Relaxed point defects in Rb2CaSe2 (Ibam)

Each is one defect in a periodic cell, named by the atoms that it adds and removes. Nearby atoms may have rearranged, and its site needn't be the most stable one. Unless it was free, the lattice is the bulk crystal's, which may come from another functional.

Ca in place of one Se atom (Ca11Rb20Se19, charge +2), relaxed in r2SCAN+rVV10:
50
Lattice="3.8926 -6.7735 10.7228 3.8926 6.7735 10.7228 -11.6779 -6.7735 3.5743" pbc="T T T"
Ca 0.112 0.075 1.72
Rb -6.367 -4.358 3.083
Rb -2.744 -1.834 3.513
Ca -7.87 -6.768 5.317
Ca 0.138 -0.031 5.328
Rb -5.017 -2.121 6.935
Se -9.737 -8.046 7.03
Rb -0.946 -4.801 6.952
Se -1.582 -1.501 6.986
Se -5.953 -5.514 7.067
Se 1.536 1.477 7.241
Rb -9.132 -4.264 7.712
Ca -4.01 -6.679 8.928
Ca -0.027 -0.128 8.91
Rb -2.957 -1.897 10.25
Rb 0.92 -4.807 10.642
Se -6.358 -1.589 10.559
Se -1.615 1.435 10.611
Se -5.388 -8.357 10.733
Se -2.513 -5.149 10.733
Rb 2.502 2.034 10.703
Se 2.274 5.438 10.745
Rb -6.79 -4.96 10.792
Se 1.531 -1.51 10.814
Rb -8.779 -8.699 10.981
Ca -3.954 -6.772 12.528
Ca -0.188 -0.089 12.495
Rb -4.932 -2.573 13.491
Rb 4.776 2.176 13.979
Se 1.339 1.546 14.23
Se -2.147 -7.96 14.288
Se -5.823 -5.593 14.274
Se 2.497 -5.234 14.286
Rb -0.955 -4.667 14.339
Rb 2.681 -1.855 14.319
Se -1.967 -1.284 14.449
Rb -6.762 -8.987 14.479
Ca -3.938 -6.696 16.061
Ca -0.103 0.075 16.101
Se -2.07 -5.531 17.823
Rb 1.306 -4.735 17.796
Se -5.743 -7.885 17.867
Rb 4.972 -1.887 17.946
Se 1.548 -1.316 17.868
Se 6.329 1.555 17.997
Rb -2.588 -2.383 18.314
Ca -3.945 -6.661 19.606
Rb -1.065 -4.925 21.247
Rb 2.7 -1.911 21.34
Ca -3.779 -6.82 23.241

Ca in place of one Rb atom (Ca11Rb19Se20, charge +1), relaxed in r2SCAN+rVV10:
50
Lattice="3.8926 -6.7735 10.7228 3.8926 6.7735 10.7228 -11.6779 -6.7735 3.5743" pbc="T T T"
Ca 0.007 0.301 1.733
Rb -2.653 -2.015 3.507
Rb -6.762 -4.759 3.559
Ca 0.022 0.005 5.296
Se -10.092 -8.156 6.935
Rb -4.889 -2.052 7.091
Se 1.676 1.456 7.06
Se -5.567 -5.401 7.173
Rb -1.241 -4.861 7.182
Rb -8.878 -4.743 7.178
Se -1.477 -1.497 7.157
Ca 0.161 -0.01 8.893
Ca -4.056 -6.855 9.03
Rb -9.023 -8.817 10.367
Se -2.402 -5.303 10.727
Rb -6.677 -4.655 10.716
Rb 1.014 -4.639 10.68
Rb -2.785 -1.929 10.696
Se 1.952 -1.344 10.686
Se -1.423 1.456 10.7
Se 2.357 5.54 10.688
Rb 2.641 2.183 10.767
Se -6.079 -1.26 10.912
Se -5.715 -8.201 11.014
Ca 0.084 -0.059 12.518
Ca -3.835 -6.789 12.594
Ca -6.902 -8.52 13.761
Rb -5.189 -2.264 14.248
Rb 2.934 -2.008 14.2
Se -1.722 -1.431 14.22
Se -6.448 -11.376 14.27
Se -2.152 -8.213 14.313
Se 2.224 -5.293 14.345
Rb 4.975 1.947 14.343
Se -5.801 -5.78 14.373
Rb -1.079 -4.776 14.398
Se 1.618 1.377 14.361
Ca -3.896 -6.954 16.146
Ca -0.043 -0.091 16.103
Rb -2.844 -2.046 17.663
Se -2.246 -5.363 17.826
Se 6.051 1.459 17.786
Rb 1.191 -4.844 17.857
Rb 4.962 -1.96 17.872
Se -5.443 -8.259 18.044
Se 1.49 -1.516 18.003
Ca -3.817 -6.74 19.719
Rb -0.925 -4.688 21.338
Rb 2.889 -1.926 21.436
Ca -3.892 -6.448 23.226
